Relaxed point defects in VFO2 (Cc)

Each is one defect in a periodic cell, named by the atoms that it adds and removes. Nearby atoms may have rearranged, and its site needn't be the most stable one. Unless it was free, the lattice is the bulk crystal's, which may come from another functional.

F in place of one V atom (F17O32V15, charge +1, atomic moments summing to 0.8 μB), loosely relaxed in r2SCAN:
64
Lattice="0 9.9534 0 2.8028 4.9767 8.4308 9.2357 4.9767 -0.0617" pbc="T T T"
V 9.156 11.267 0.14
V 4.414 3.677 0.208
V 4.452 8.609 0.226
O 8.47 9.607 0.647
O 0.445 3.223 0.664
O 3.719 7.221 0.737
O 3.7 12.223 0.66
O 8.267 14.567 0.765
F 6.26 8.184 0.94
F 1.542 5.721 0.997
F 8.373 6.01 1.025
F 1.697 10.57 1.095
F 6.1 13.154 1.111
O 3.937 4.745 1.363
O 4.114 9.685 1.419
O 8.526 12.13 1.353
V 7.424 13.886 2.25
V 7.372 8.815 2.316
V 2.788 11.132 2.345
V 2.822 6.248 2.367
O 6.662 10.209 2.718
O 2.062 2.605 2.813
O 6.587 5.202 2.784
O 2.033 7.631 2.795
F 9.115 9.017 3.027
F 4.494 6.718 3.237
F 4.563 11.723 3.161
F 9.068 14.226 3.171
O 6.893 7.706 3.439
O 2.332 5.142 3.476
O 6.986 12.676 3.542
O 2.406 10.084 3.566
V 6.013 11.49 4.331
V 10.45 8.561 4.394
V 10.412 13.603 4.41
V 5.781 6.192 4.526
O 5.057 9.794 4.767
O 9.628 12.207 4.787
O 9.723 17.111 4.88
O 5.069 14.725 4.967
F 7.461 10.672 5.19
F 7.496 15.708 5.193
F 2.93 8.131 5.299
F 2.931 13.154 5.293
O 9.912 9.667 5.473
O 5.408 12.256 5.618
O 9.98 14.64 5.605
O 5.28 7.222 5.717
V 4.409 9.013 6.055
V 8.836 16.186 6.526
V 8.869 11.25 6.579
V 4.172 13.779 6.604
O 3.525 10.1 6.909
O 3.408 5.156 6.976
O 8.116 7.636 6.993
O 7.983 12.601 6.973
F 10.439 11.732 7.177
F 5.86 9.132 7.292
F 10.549 16.561 7.359
F 5.831 14.156 7.455
O 8.323 15.099 7.64
O 8.368 10.11 7.676
O 3.656 12.591 7.781
O 3.534 7.74 8.035

F in place of one V atom (F17O32V15, charge -1, atomic moments summing to 0.8 μB), loosely relaxed in r2SCAN:
64
Lattice="0 9.9534 0 2.8028 4.9767 8.4308 9.2357 4.9767 -0.0617" pbc="T T T"
V 4.448 3.748 0.219
V 4.458 8.644 0.198
O 8.292 9.962 0.58
O 3.725 2.341 0.659
O 3.68 7.269 0.678
O 8.551 13.687 0.78
F 1.483 5.721 0.997
F 6.187 8.211 0.976
F 8.206 6.417 1.072
F 1.646 10.642 1.115
F 6.134 13.26 1.074
O 8.647 12.443 1.192
O 3.941 4.813 1.365
O 4.051 9.731 1.357
O 8.82 7.646 1.514
V 2.778 6.298 2.317
V 7.426 8.703 2.344
V 2.777 11.195 2.33
V 7.402 13.83 2.413
O 2.013 7.698 2.74
O 2.1 2.679 2.82
O 6.567 5.249 2.802
O 6.76 10.194 2.757
F 9.134 9.289 3.13
F 4.575 11.653 3.088
F 4.463 6.763 3.18
F 9.09 14.33 3.151
O 2.337 5.227 3.475
O 6.896 7.672 3.508
O 6.999 12.724 3.535
O 2.4 10.138 3.558
V 5.792 6.153 4.412
V 10.448 8.625 4.379
V 5.856 11.084 4.397
V 10.45 13.681 4.401
O 9.633 12.293 4.74
O 9.648 7.237 4.811
O 5.091 9.7 4.846
O 5.034 4.769 4.853
F 7.558 10.686 5.215
F 2.915 13.127 5.231
F 7.481 15.672 5.231
F 2.891 8.123 5.286
O 9.998 9.705 5.524
O 5.388 12.184 5.535
O 5.339 7.224 5.629
O 9.993 14.718 5.594
V 4.298 8.557 6.509
V 4.249 13.715 6.527
V 8.827 16.26 6.493
V 8.885 11.294 6.552
O 3.43 5.067 6.926
O 3.423 10.094 6.904
O 8.087 7.702 6.962
O 8.032 12.662 6.966
F 10.479 11.781 7.086
F 10.575 16.755 7.229
F 5.922 9.231 7.315
F 5.93 14.208 7.345
O 8.418 10.179 7.693
O 3.829 12.561 7.685
O 8.402 15.187 7.659
O 3.909 7.687 7.766
V 2.79 11.004 8.249

F in place of one V atom (F17O32V15, charge -3, atomic moments summing to 0.8 μB), loosely relaxed in r2SCAN:
64
Lattice="0 9.9534 0 2.8028 4.9767 8.4308 9.2357 4.9767 -0.0617" pbc="T T T"
V 4.429 3.754 0.22
F 8.086 5.448 0.241
V 4.45 8.663 0.243
V 9.105 11.1 0.182
O 3.652 2.372 0.65
O 8.303 9.698 0.609
O 3.664 7.285 0.702
O 8.444 14.089 0.676
F 6.176 8.18 0.925
F 1.578 5.626 1.036
F 6.077 13.214 1.012
F 1.647 10.628 1.104
O 3.991 4.824 1.395
O 4.045 9.751 1.404
O 8.738 12.066 1.449
O 8.685 7.314 1.717
V 7.687 8.476 2.163
V 2.735 11.235 2.335
V 7.497 13.818 2.27
V 2.819 6.276 2.358
O 6.715 5.243 2.726
O 2.002 2.699 2.799
O 2.033 7.663 2.777
O 6.657 10.231 2.809
F 4.493 6.785 3.139
F 4.477 11.759 3.094
F 9.137 9.315 3.204
F 9.15 14.317 3.184
O 7.032 12.622 3.349
O 6.84 7.765 3.441
O 2.385 5.203 3.524
O 2.382 10.172 3.564
V 5.873 11.159 4.319
V 5.865 6.252 4.415
V 10.474 8.664 4.439
V 10.45 13.693 4.429
O 5.122 4.837 4.795
O 5.09 9.798 4.801
O 9.625 12.303 4.76
O 9.688 7.272 4.895
F 7.564 10.733 5.227
F 2.932 13.086 5.197
F 7.561 15.733 5.226
F 2.895 8.16 5.268
O 5.44 12.307 5.483
O 5.378 7.286 5.609
O 10.048 9.749 5.586
O 10.007 14.729 5.629
V 8.823 11.387 6.548
V 4.287 13.636 6.53
V 4.226 8.74 6.575
V 8.857 16.279 6.551
O 3.474 5.039 6.797
O 7.926 12.728 6.943
O 8.091 7.721 6.983
O 3.436 10.165 6.961
F 10.377 12.009 7.112
F 5.96 9.295 7.322
F 5.91 14.236 7.419
F 10.525 16.717 7.395
O 8.379 10.26 7.68
O 3.788 12.554 7.705
O 8.365 15.2 7.686
O 3.879 7.782 7.794

O in place of one V atom (F16O33V15, charge -1), loosely relaxed in r2SCAN:
64
Lattice="0 9.9534 0 2.8028 4.9767 8.4308 9.2357 4.9767 -0.0617" pbc="T T T"
V 4.465 3.737 0.192
V 4.44 8.663 0.187
V 9.068 11.156 0.167
O 8.301 4.808 0.598
O 8.373 9.701 0.645
O 3.769 2.33 0.672
O 8.588 6.082 0.677
O 3.701 7.271 0.681
F 6.242 8.237 0.897
F 1.535 5.762 1.023
F 1.768 10.562 1.046
F 6.206 13.214 0.993
O 8.535 12.202 1.339
O 4.011 4.805 1.359
O 4.129 9.722 1.4
O 8.627 6.595 1.84
V 2.845 6.276 2.33
V 7.42 8.893 2.256
V 2.805 11.189 2.324
V 7.444 13.694 2.369
O 6.681 5.163 2.728
O 6.654 10.244 2.724
O 2.036 2.646 2.754
O 2.098 7.668 2.799
F 9.148 9.174 3.016
F 4.541 6.739 3.127
F 9.16 14.175 3.051
F 4.533 11.724 3.157
O 6.958 7.744 3.356
O 2.38 5.173 3.453
O 2.406 10.137 3.538
O 6.963 12.683 3.55
V 5.828 6.194 4.43
V 10.473 8.622 4.365
V 10.474 13.627 4.407
V 5.787 11.157 4.49
O 9.628 12.252 4.739
O 9.702 17.186 4.827
O 5.123 4.775 4.868
O 5.048 9.743 4.864
F 7.555 15.73 5.147
F 7.507 10.689 5.187
F 2.92 13.149 5.208
F 2.874 8.157 5.348
O 9.965 9.726 5.46
O 9.96 14.699 5.541
O 5.361 7.25 5.593
O 5.328 12.195 5.669
V 8.85 11.324 6.518
V 8.841 16.247 6.489
V 4.203 8.765 6.629
V 4.182 13.765 6.573
O 3.416 5.189 6.815
O 8.109 7.696 6.946
O 7.951 12.661 6.918
O 3.455 10.214 7.019
F 10.41 11.881 7.107
F 5.978 9.256 7.318
F 10.519 16.646 7.323
F 5.864 14.231 7.423
O 8.334 15.159 7.61
O 8.437 10.195 7.661
O 3.634 12.72 7.763
O 3.88 7.83 7.874

O in place of one V atom (F16O33V15, charge -3), loosely relaxed in r2SCAN:
64
Lattice="0 9.9534 0 2.8028 4.9767 8.4308 9.2357 4.9767 -0.0617" pbc="T T T"
V 4.442 3.766 0.188
V 4.445 8.653 0.228
V 9.087 11.115 0.152
O 3.697 2.366 0.614
O 8.403 9.679 0.612
O 8.573 6.183 0.696
O 3.652 7.273 0.683
O 8.34 14.736 0.846
F 6.142 8.155 0.935
F 1.549 5.699 1.044
F 6.103 13.241 0.995
F 1.761 10.589 1.057
O 8.575 12.205 1.272
O 3.976 4.823 1.367
O 4.07 9.724 1.411
O 8.245 6.908 1.778
V 2.823 6.281 2.348
V 7.461 8.64 2.338
V 2.788 11.202 2.331
V 7.452 13.848 2.269
O 6.694 10.108 2.599
O 2.046 2.677 2.766
O 6.65 5.225 2.825
O 2.056 7.677 2.782
F 9.158 9.167 3.109
F 4.53 11.724 3.05
F 4.505 6.761 3.166
F 9.143 14.277 3.213
O 7.038 12.606 3.366
O 2.37 5.199 3.497
O 6.88 7.774 3.624
O 2.39 10.169 3.562
V 5.911 11.177 4.306
V 10.482 8.579 4.394
V 10.441 13.652 4.421
V 5.823 6.194 4.472
O 9.649 12.242 4.74
O 5.154 9.775 4.768
O 9.698 17.139 4.842
O 5.08 4.77 4.852
F 7.596 10.677 5.152
F 2.941 13.081 5.2
F 2.908 8.171 5.274
F 7.523 15.664 5.255
O 10.013 9.666 5.52
O 5.44 12.232 5.489
O 9.99 14.665 5.637
O 5.324 7.214 5.662
V 8.845 11.33 6.509
V 4.252 13.705 6.544
V 8.854 16.231 6.533
V 4.23 8.801 6.558
O 3.408 5.074 6.846
O 8.104 7.685 6.949
O 3.44 10.232 6.91
O 7.955 12.667 6.917
F 10.416 11.879 7.056
F 5.984 9.315 7.281
F 10.533 16.68 7.308
F 5.917 14.242 7.387
O 8.41 10.204 7.654
O 3.797 12.604 7.708
O 8.368 15.168 7.689
O 3.895 7.894 7.822

O in place of one V atom (F16O33V15, charge -2, atomic moments summing to 0.9 μB), loosely relaxed in r2SCAN:
64
Lattice="0 9.9534 0 2.8028 4.9767 8.4308 9.2357 4.9767 -0.0617" pbc="T T T"
V 4.454 3.752 0.188
V 4.445 8.651 0.201
V 9.072 11.116 0.165
O 3.734 2.349 0.642
O 8.383 9.664 0.628
O 8.529 6.125 0.703
O 3.681 7.267 0.677
O 8.344 14.702 0.761
F 6.204 8.173 0.935
F 1.543 5.713 1.028
F 6.149 13.232 0.989
F 1.767 10.59 1.054
O 8.553 12.171 1.314
O 3.991 4.814 1.362
O 4.112 9.716 1.403
O 8.455 6.746 1.866
V 2.824 6.274 2.337
V 7.43 8.776 2.286
V 2.801 11.199 2.327
V 7.449 13.809 2.301
O 6.703 10.195 2.649
O 2.061 2.668 2.773
O 6.641 5.206 2.778
O 2.066 7.671 2.777
F 9.15 9.14 3.049
F 4.55 11.725 3.095
F 9.147 14.239 3.144
F 4.509 6.752 3.15
O 7.005 12.66 3.432
O 2.367 5.189 3.479
O 6.889 7.785 3.489
O 2.407 10.152 3.547
V 5.815 6.193 4.449
V 10.476 8.591 4.378
V 5.859 11.197 4.404
V 10.454 13.647 4.407
O 9.644 12.25 4.735
O 5.121 9.781 4.809
O 9.704 17.154 4.842
O 5.092 4.78 4.873
F 7.561 10.705 5.157
F 2.927 13.117 5.212
F 7.535 15.702 5.194
F 2.898 8.17 5.291
O 9.977 9.694 5.477
O 5.345 7.244 5.62
O 5.39 12.233 5.586
O 9.977 14.681 5.591
V 8.86 11.329 6.511
V 8.844 16.235 6.511
V 4.219 8.781 6.581
V 4.203 13.734 6.576
O 3.398 5.13 6.847
O 8.103 7.686 6.945
O 7.971 12.672 6.925
O 3.448 10.218 6.959
F 10.431 11.868 7.06
F 5.984 9.285 7.297
F 10.52 16.652 7.324
F 5.886 14.232 7.417
O 8.424 10.201 7.647
O 3.705 12.652 7.743
O 8.35 15.159 7.65
O 3.891 7.855 7.831

V in place of one F atom (F15O32V17, charge +2, atomic moments summing to 3.9 μB), loosely relaxed in r2SCAN:
64
Lattice="0 9.9534 0 2.8028 4.9767 8.4308 9.2357 4.9767 -0.0617" pbc="T T T"
V 4.463 3.873 0.164
O 3.52 2.256 0.332
V 9.044 5.862 0.254
V 9.072 11.206 0.332
O 8.489 9.709 0.661
O 8.256 14.469 0.73
O 3.811 7.563 0.827
F 6.268 8.248 0.927
O 1.593 10.79 1.003
F 1.601 5.877 1.078
F 5.982 13.106 1.094
O 3.929 4.791 1.388
O 8.56 7.08 1.394
O 8.493 12.107 1.582
V 7.68 8.427 2.241
V 2.666 11.28 2.367
V 7.365 13.628 2.364
V 2.839 6.38 2.474
O 6.677 5.147 2.85
O 6.817 10.1 2.772
F 4.505 11.331 2.789
O 2.112 2.813 2.874
O 2.047 7.752 2.923
F 9.207 9.126 3.143
F 4.526 6.78 3.293
F 9.025 14.093 3.294
O 7.015 7.634 3.503
O 2.219 10.226 3.534
O 2.363 5.284 3.579
O 6.711 12.617 3.563
V 6.077 10.936 3.986
V 5.945 5.983 4.354
V 10.527 8.523 4.393
V 10.391 13.616 4.516
O 5.064 9.709 4.852
O 5.094 14.675 4.921
O 9.787 17.131 4.916
O 9.704 12.187 4.995
F 7.505 10.595 5.236
F 2.914 8.256 5.344
F 7.632 15.562 5.311
F 2.939 13.265 5.381
O 9.93 9.657 5.61
O 9.99 14.662 5.725
O 5.296 12.201 5.816
O 5.559 7.034 6.002
V 4.274 9.164 6.307
V 9.017 10.908 6.394
V 4.444 13.4 6.524
V 8.859 16.168 6.641
O 8.136 7.642 6.914
O 3.427 10.399 6.884
O 8.051 12.525 6.978
O 3.72 5.417 7.199
F 5.923 9.427 7.307
F 10.556 11.511 7.412
F 6.005 14.271 7.402
F 10.509 16.677 7.486
V 4.999 6.672 7.58
O 8.348 10.049 7.74
O 3.908 7.954 7.758
O 3.724 12.721 7.848
O 8.266 15.215 7.904
V 7.561 13.43 8.255

V in place of one F atom (F15O32V17, charge +4, atomic moments summing to 2 μB), loosely relaxed in r2SCAN:
64
Lattice="0 9.9534 0 2.8028 4.9767 8.4308 9.2357 4.9767 -0.0617" pbc="T T T"
V 9.084 6.55 0.019
V 9.083 11.11 0.152
V 4.48 3.672 0.294
O 3.769 7.456 0.542
O 8.197 9.92 0.755
O 9.027 14.846 0.754
F 6.1 8.316 0.949
O 3.824 12.252 0.855
F 1.534 5.632 0.994
V 1.191 8.717 1.031
F 6.263 13.26 1.019
O 2.295 10.092 1.15
O 8.474 7.411 1.26
O 8.855 12.417 1.291
O 3.965 4.862 1.39
V 2.903 6.168 2.27
V 7.335 8.774 2.318
O 1.953 7.701 2.401
V 7.482 13.681 2.418
V 2.837 11.182 2.523
O 1.891 2.582 2.777
O 6.773 5.155 2.793
O 6.582 10.135 2.816
F 4.477 6.773 3.125
F 9.029 9.145 3.151
F 4.526 11.625 3.2
F 9.216 14.183 3.197
O 2.348 5.265 3.476
O 6.882 7.642 3.474
O 6.98 12.627 3.55
O 2.411 10.128 3.713
V 10.395 8.448 4.315
V 5.912 6.31 4.385
V 5.834 11.107 4.536
V 10.456 13.654 4.591
O 5.082 4.736 4.754
O 9.749 12.19 4.81
O 9.652 17.086 4.897
O 5.071 9.691 5.04
F 7.521 10.575 5.223
F 2.895 13.112 5.25
F 7.51 15.694 5.333
F 2.887 8.154 5.404
O 9.946 9.65 5.532
O 5.351 7.196 5.613
O 5.316 12.165 5.672
O 9.895 14.605 5.795
V 4.339 13.951 6.142
V 9.008 10.896 6.352
V 4.284 8.852 6.55
V 8.798 16.22 6.644
O 3.496 5.219 6.766
O 8.116 12.572 6.807
O 8.105 7.694 7.065
O 3.482 10.193 7.129
F 6.054 14.272 7.101
F 10.537 11.721 7.237
F 10.567 16.695 7.356
F 5.982 9.149 7.457
O 8.474 10.127 7.677
O 3.887 7.545 7.882
O 8.266 15.238 7.878
O 4.099 12.944 7.968
V 7.462 13.436 8.051

V in place of one O atom (F16O31V17, charge +3, atomic moments summing to 1.9 μB), loosely relaxed in r2SCAN:
64
Lattice="0 9.9534 0 2.8028 4.9767 8.4308 9.2357 4.9767 -0.0617" pbc="T T T"
V 4.624 4.061 0.04
V 9.03 6.279 0.193
V 4.321 8.714 0.309
V 8.993 11.151 0.29
O 8.248 9.737 0.643
O 3.536 2.416 0.652
O 3.604 7.311 0.718
O 8.295 14.678 0.679
F 1.441 5.741 1.079
F 6.003 8.287 1.07
F 6.065 13.263 1.069
F 1.421 10.652 1.151
O 3.918 4.84 1.416
O 8.455 7.252 1.379
O 3.767 9.764 1.47
O 8.452 12.175 1.465
V 2.92 11.523 1.909
V 7.584 13.921 2.07
V 2.934 6.006 2.333
V 7.393 8.67 2.345
O 2.04 2.605 2.834
O 6.741 5.209 2.794
O 2.124 7.734 2.87
O 6.719 10.23 2.882
F 9.115 9.155 3.121
F 4.421 11.58 3.112
F 4.473 6.67 3.25
F 9.203 14.197 3.165
O 2.314 5.094 3.529
O 6.896 7.684 3.537
O 6.929 12.778 3.593
V 6.168 11.415 4.047
V 1.482 8.535 4.148
O 2.221 10.143 4.337
V 5.883 5.959 4.371
V 10.329 8.616 4.455
O 4.795 9.525 4.808
O 5.089 14.594 4.919
O 9.655 12.434 5.011
O 9.608 17.155 4.965
V 3.72 10.686 5.319
F 7.486 10.781 5.299
F 2.782 13.067 5.321
F 7.602 15.631 5.276
F 2.846 7.906 5.413
O 4.989 11.96 5.479
O 9.883 9.737 5.563
O 5.338 7.109 5.756
V 8.89 11.519 6.343
V 4.427 8.299 6.526
V 4.156 13.7 6.603
V 8.732 16.342 6.609
O 3.396 10.075 6.862
O 3.37 5.123 7.011
O 8.012 12.692 7.02
O 7.944 7.733 7.09
F 5.84 9.259 7.338
F 10.497 16.627 7.319
F 10.444 11.697 7.379
F 5.857 14.16 7.364
O 8.291 10.244 7.711
O 3.68 12.61 7.746
O 8.345 15.161 7.687
O 3.759 7.551 7.846

V in place of one O atom (F16O31V17, charge +5, atomic moments summing to 2 μB), loosely relaxed in r2SCAN:
64
Lattice="0 9.9534 0 2.8028 4.9767 8.4308 9.2357 4.9767 -0.0617" pbc="T T T"
V 4.619 4.055 0.03
V 9.042 6.305 0.219
V 4.334 8.722 0.285
V 8.952 11.208 0.334
O 3.5 2.456 0.666
O 3.632 7.323 0.727
O 8.269 9.76 0.665
O 8.28 14.7 0.709
F 1.435 5.799 1.111
F 6.043 8.307 1.101
F 6.041 13.315 1.105
F 1.415 10.674 1.172
O 3.902 4.87 1.375
O 8.446 7.278 1.383
O 3.781 9.791 1.421
O 8.394 12.182 1.539
V 2.926 11.538 1.916
V 7.579 13.959 2.086
V 2.912 6.027 2.309
V 7.37 8.741 2.36
O 6.754 5.249 2.823
O 6.66 10.255 2.824
O 2.041 2.605 2.869
O 2.155 7.726 2.852
F 9.083 9.127 3.112
F 4.438 11.585 3.104
F 4.499 6.623 3.217
F 9.191 14.184 3.163
O 2.345 5.107 3.509
O 6.89 7.757 3.542
O 6.887 12.784 3.657
V 1.476 8.511 4.139
V 6.162 11.427 4.125
O 2.189 10.135 4.35
V 5.84 5.968 4.404
V 10.341 8.548 4.442
O 4.785 9.546 4.783
O 5.058 14.591 4.893
O 9.668 12.408 4.981
O 9.606 17.108 4.97
F 7.495 10.759 5.244
V 3.68 10.679 5.288
F 2.817 12.987 5.325
F 7.531 15.669 5.277
F 2.855 7.898 5.406
O 9.912 9.696 5.53
O 5.046 11.956 5.45
O 5.328 7.093 5.709
V 8.941 11.482 6.346
V 4.409 8.317 6.516
V 4.144 13.697 6.634
V 8.739 16.321 6.608
O 3.412 10.067 6.834
O 3.384 5.123 7.049
O 8.056 12.634 7.035
O 7.927 7.677 7.152
F 5.872 9.226 7.288
F 5.873 14.114 7.318
F 10.496 11.672 7.359
F 10.485 16.65 7.357
O 8.397 15.08 7.624
O 8.316 10.192 7.682
O 3.774 7.575 7.842
O 3.665 12.602 7.765

V in place of one O atom (F16O31V17, charge +7), loosely relaxed in r2SCAN:
64
Lattice="0 9.9534 0 2.8028 4.9767 8.4308 9.2357 4.9767 -0.0617" pbc="T T T"
V 4.865 4.085 -0.002
V 8.838 6.277 0.301
V 4.476 8.894 0.264
V 8.965 11.19 0.259
O 8.239 4.82 0.64
O 8.257 9.803 0.683
F 1.49 10.707 0.807
O 3.549 7.757 0.939
O 3.991 10.396 0.934
F 1.478 5.822 0.987
O 4.051 4.933 1.128
F 6.097 13.201 1.148
F 6.044 8.401 1.176
O 8.394 7.266 1.543
O 8.523 12.262 1.487
V 2.761 6.144 2.373
V 7.45 8.708 2.446
V 2.839 11.061 2.36
V 7.579 13.572 2.386
O 1.953 2.409 2.727
O 6.769 5.223 2.719
O 6.695 10.273 2.88
O 1.936 7.351 3.096
F 9.092 9.212 3.142
F 4.506 6.623 3.211
F 9.154 14.185 3.189
O 2.448 4.836 3.311
O 2.433 9.804 3.345
F 4.454 11.62 3.255
O 6.863 7.795 3.629
O 6.96 12.712 3.599
V 5.949 5.863 4.091
V 5.874 10.947 4.288
V 10.431 8.73 4.459
V 10.572 13.758 4.465
O 5.2 14.517 4.679
O 5.116 9.596 4.875
O 9.593 7.426 5.077
O 9.552 12.454 5.101
F 2.912 13.052 5.207
F 7.58 15.712 5.16
F 7.522 10.688 5.296
F 2.985 8.205 5.394
O 10.122 9.943 5.483
O 10.279 14.929 5.518
O 5.365 12.068 5.695
O 5.46 6.918 5.822
V 4.345 13.287 6.308
V 8.829 11.506 6.37
V 4.331 8.914 6.523
V 8.784 16.288 6.554
O 3.579 5.242 6.704
O 3.482 10.156 7.059
O 7.856 12.546 7.146
V 4.869 6.16 7.187
F 5.86 14.363 7.225
F 6.017 9.245 7.258
O 7.786 7.412 7.37
F 10.524 11.865 7.396
O 8.571 14.92 7.439
F 10.479 16.763 7.448
O 8.682 10.104 7.642
O 3.753 12.685 7.678
O 3.983 7.625 7.768

V in place of one O atom (F16O31V17, charge +4, atomic moments summing to 2.9 μB), loosely relaxed in r2SCAN:
64
Lattice="0 9.9534 0 2.8028 4.9767 8.4308 9.2357 4.9767 -0.0617" pbc="T T T"
V 4.621 4.058 0.044
V 9.02 6.3 0.21
V 4.328 8.703 0.287
V 8.972 11.185 0.299
O 3.526 2.407 0.661
O 8.273 4.765 0.672
O 3.631 7.301 0.719
O 8.255 9.756 0.657
F 1.433 5.765 1.108
F 6.048 8.296 1.102
F 6.047 13.266 1.087
F 1.414 10.663 1.151
O 3.892 4.835 1.423
O 8.455 7.283 1.394
O 3.776 9.756 1.447
O 8.429 12.195 1.483
V 2.925 11.509 1.915
V 7.579 13.945 2.072
V 2.913 6.001 2.33
V 7.382 8.729 2.352
O 6.733 5.218 2.829
O 2.132 7.703 2.849
O 6.657 10.235 2.83
O 2.06 2.605 2.853
F 9.084 9.137 3.114
F 4.461 11.558 3.101
F 9.214 14.231 3.134
F 4.477 6.646 3.235
O 2.33 5.099 3.541
O 6.912 7.732 3.527
O 6.911 12.767 3.647
V 1.463 8.509 4.128
V 6.162 11.425 4.132
O 2.22 10.159 4.336
V 5.852 5.946 4.392
V 10.347 8.567 4.456
O 4.793 9.538 4.778
O 5.055 14.584 4.915
O 9.679 12.434 4.96
O 9.599 17.126 4.964
F 7.475 10.749 5.245
V 3.674 10.659 5.283
F 2.804 13.005 5.328
F 7.56 15.648 5.285
F 2.881 7.918 5.399
O 5.044 11.965 5.423
O 9.906 9.702 5.55
O 5.345 7.112 5.732
V 8.92 11.506 6.37
V 4.424 8.3 6.53
V 4.146 13.704 6.617
V 8.721 16.341 6.617
O 3.405 10.067 6.836
O 3.36 5.114 7.032
O 8.034 12.685 7.036
O 7.94 7.736 7.097
F 5.847 9.261 7.327
F 10.484 16.647 7.337
F 10.517 11.742 7.366
F 5.848 14.145 7.357
O 8.286 10.232 7.722
O 3.687 12.588 7.743
O 8.343 15.16 7.692
O 3.784 7.546 7.852

V in place of one O atom (F16O31V17, charge +6, atomic moments summing to 1 μB), loosely relaxed in r2SCAN:
64
Lattice="0 9.9534 0 2.8028 4.9767 8.4308 9.2357 4.9767 -0.0617" pbc="T T T"
V 4.619 4.058 0.037
V 9.045 6.284 0.227
V 4.332 8.722 0.284
V 8.914 11.225 0.324
O 3.491 2.475 0.677
O 3.635 7.319 0.73
O 8.277 9.76 0.654
O 8.262 14.696 0.717
F 1.42 5.807 1.148
F 6.047 8.328 1.096
F 6.025 13.307 1.103
F 1.415 10.677 1.179
O 3.911 4.88 1.38
O 8.453 7.274 1.372
O 3.773 9.795 1.409
O 8.361 12.18 1.547
V 2.931 11.543 1.922
V 7.572 13.951 2.096
V 2.88 6.04 2.286
V 7.377 8.748 2.354
O 6.749 5.252 2.845
O 6.677 10.266 2.829
O 2.048 2.607 2.887
O 2.183 7.727 2.85
F 9.098 9.12 3.102
F 4.44 11.579 3.114
F 9.199 14.176 3.143
F 4.516 6.649 3.212
O 2.382 5.135 3.518
O 6.894 7.762 3.532
O 6.893 12.793 3.672
V 1.47 8.525 4.126
V 6.183 11.426 4.13
V 5.828 5.987 4.383
V 10.331 8.522 4.444
O 2.181 10.121 4.369
O 4.79 9.547 4.765
O 5.029 14.626 4.859
O 9.682 12.423 4.984
O 9.584 17.09 4.97
V 3.702 10.684 5.278
F 7.51 10.761 5.254
F 2.811 12.973 5.333
F 7.496 15.666 5.261
F 2.877 7.889 5.415
O 9.912 9.685 5.524
O 5.051 11.955 5.458
O 5.357 7.106 5.708
V 8.968 11.48 6.336
V 4.395 8.317 6.516
V 4.137 13.671 6.645
V 8.712 16.33 6.604
O 3.431 10.038 6.822
O 8.081 12.614 7.046
O 3.398 5.108 7.062
O 7.898 7.689 7.148
F 5.865 9.242 7.294
F 10.519 11.656 7.347
F 5.873 14.08 7.294
F 10.457 16.656 7.358
O 8.37 15.084 7.608
O 8.327 10.179 7.705
O 3.798 7.573 7.84
O 3.652 12.582 7.779
